Relaxed point defects in Ta5Al3C (P63/mcm)

Each is one defect in a periodic cell, named by the atoms that it adds and removes. Nearby atoms may have rearranged, and its site needn't be the most stable one. Unless it was free, the lattice is the bulk crystal's, which may come from another functional.

One interstitial He atom (Al18C6HeTa30), relaxed in r2SCAN with the lattice free:
55
Lattice="3.8806 -6.737 -5.3477 -7.7745 -0.0047 -5.3515 3.8808 6.7282 -5.3363" pbc="T T T"
Ta -0.865 -1.554 -14.682
Ta -0.921 1.567 -14.698
C 0.042 -0.044 -13.373
Ta 0.903 1.501 -12.068
Al -1.618 -2.764 -12.038
Ta -1.829 -0.013 -12.036
Al -1.585 2.735 -12.027
Al 3.233 0.022 -11.877
Ta 0.794 -1.581 -11.84
Ta -0.024 -4.492 -10.698
C -0.038 0.01 -10.666
Ta -2.111 -6.642 -9.552
Al -2.309 3.892 -9.597
Al -2.316 -3.963 -9.367
Al 4.598 -0.016 -9.363
Ta -0.901 1.538 -9.351
Al 1.594 2.72 -9.416
Al 1.572 -2.775 -9.31
Ta -0.918 -1.576 -9.322
Al -3.185 -0.008 -9.333
Ta 1.797 -0.016 -9.307
Ta -0.036 -4.516 -8.018
Ta -3.899 -2.251 -8.029
Ta 3.878 -2.246 -8.023
C -0.008 -0.005 -8.008
Ta 3.875 2.239 -8.024
Ta -3.866 2.288 -8.041
Ta 0.095 4.418 -8.023
He -1.803 5.311 -7.977
Al -4.588 0.019 -6.752
Al 2.292 -3.981 -6.711
Al -1.6 -2.77 -6.68
Ta 0.892 -1.57 -6.671
Ta -1.796 -0.006 -6.683
Al 3.16 -0.021 -6.714
Ta 0.907 1.568 -6.686
Al -1.591 2.74 -6.677
Al 2.322 3.975 -6.629
C 3.859 -6.715 -5.383
Ta -3.878 -2.212 -5.358
Ta 3.868 -2.236 -5.35
C -0.005 -0.004 -5.351
Ta 3.864 2.173 -5.373
Ta 0.036 -4.464 -5.339
Ta -0.016 4.462 -5.344
Al 1.588 -2.741 -4.002
Ta -0.918 -1.576 -4.015
Al -3.186 0.002 -3.993
Ta 1.8 -0.001 -4.033
Ta -0.897 1.551 -4.019
Al 1.598 2.76 -4.014
C -0.002 0.002 -2.694
Ta 0.914 -1.553 -1.4
Ta 0.903 1.575 -1.367
Ta -1.775 0.003 -1.341

One Al vacancy (Al17C6Ta30), relaxed in r2SCAN:
53
Lattice="3.8812 -6.7224 5.3148 -7.7624 0 5.3148 -3.8812 -6.7224 -5.3148" pbc="T T T"
C -3.876 -6.722 -2.662
Al -8.538 -6.722 -1.501
Al -1.547 -10.642 -1.392
Ta -5.704 -6.722 -1.358
Al -1.547 -2.803 -1.392
Ta -3.011 -8.266 -1.318
Ta -3.011 -5.178 -1.318
Ta -3.879 -11.184 -0.008
Ta -7.695 -8.684 0.022
C -3.958 -6.722 0.016
Ta -7.695 -4.761 0.022
Ta -3.879 -2.261 -0.008
Ta -0.876 -11.877 1.314
Al -6.222 -10.643 1.322
Al -2.292 -9.457 1.327
Ta -4.805 -8.269 1.349
Ta -9.833 -6.722 1.306
Ta -4.805 -5.175 1.349
Al -2.292 -3.988 1.327
Al -6.222 -2.802 1.322
Ta -0.876 -1.568 1.314
Ta -2.118 -6.722 1.383
Al 0.69 -6.722 1.36
Ta -3.884 -11.192 2.651
Ta 0.019 -9 2.662
Ta -7.677 -8.701 2.658
C -3.942 -6.722 2.677
Ta -7.677 -4.744 2.658
Ta 0.019 -4.445 2.662
Ta -3.884 -2.253 2.651
Ta -6.879 -11.885 3.97
Al -1.598 -10.707 3.997
Ta -2.972 -8.279 3.995
Ta -5.692 -6.722 4.033
Al -0.701 -6.722 3.975
Ta 2.078 -6.722 3.982
Ta -2.972 -5.166 3.995
Al -1.598 -2.738 3.997
Ta -6.879 -1.559 3.97
Al -5.417 -9.511 4.056
Al -5.417 -3.934 4.056
Al -8.531 -6.722 4.179
Ta -7.725 -8.991 5.322
C -3.878 -6.722 5.321
Ta -7.725 -4.454 5.322
Ta -2.077 -6.722 6.609
Al 0.716 -6.722 6.614
Al -6.096 -10.72 6.654
Ta -4.776 -8.27 6.651
Ta -4.776 -5.175 6.651
Al -6.096 -2.724 6.654
C -3.884 -6.722 7.964
C -3.87 -6.722 10.614
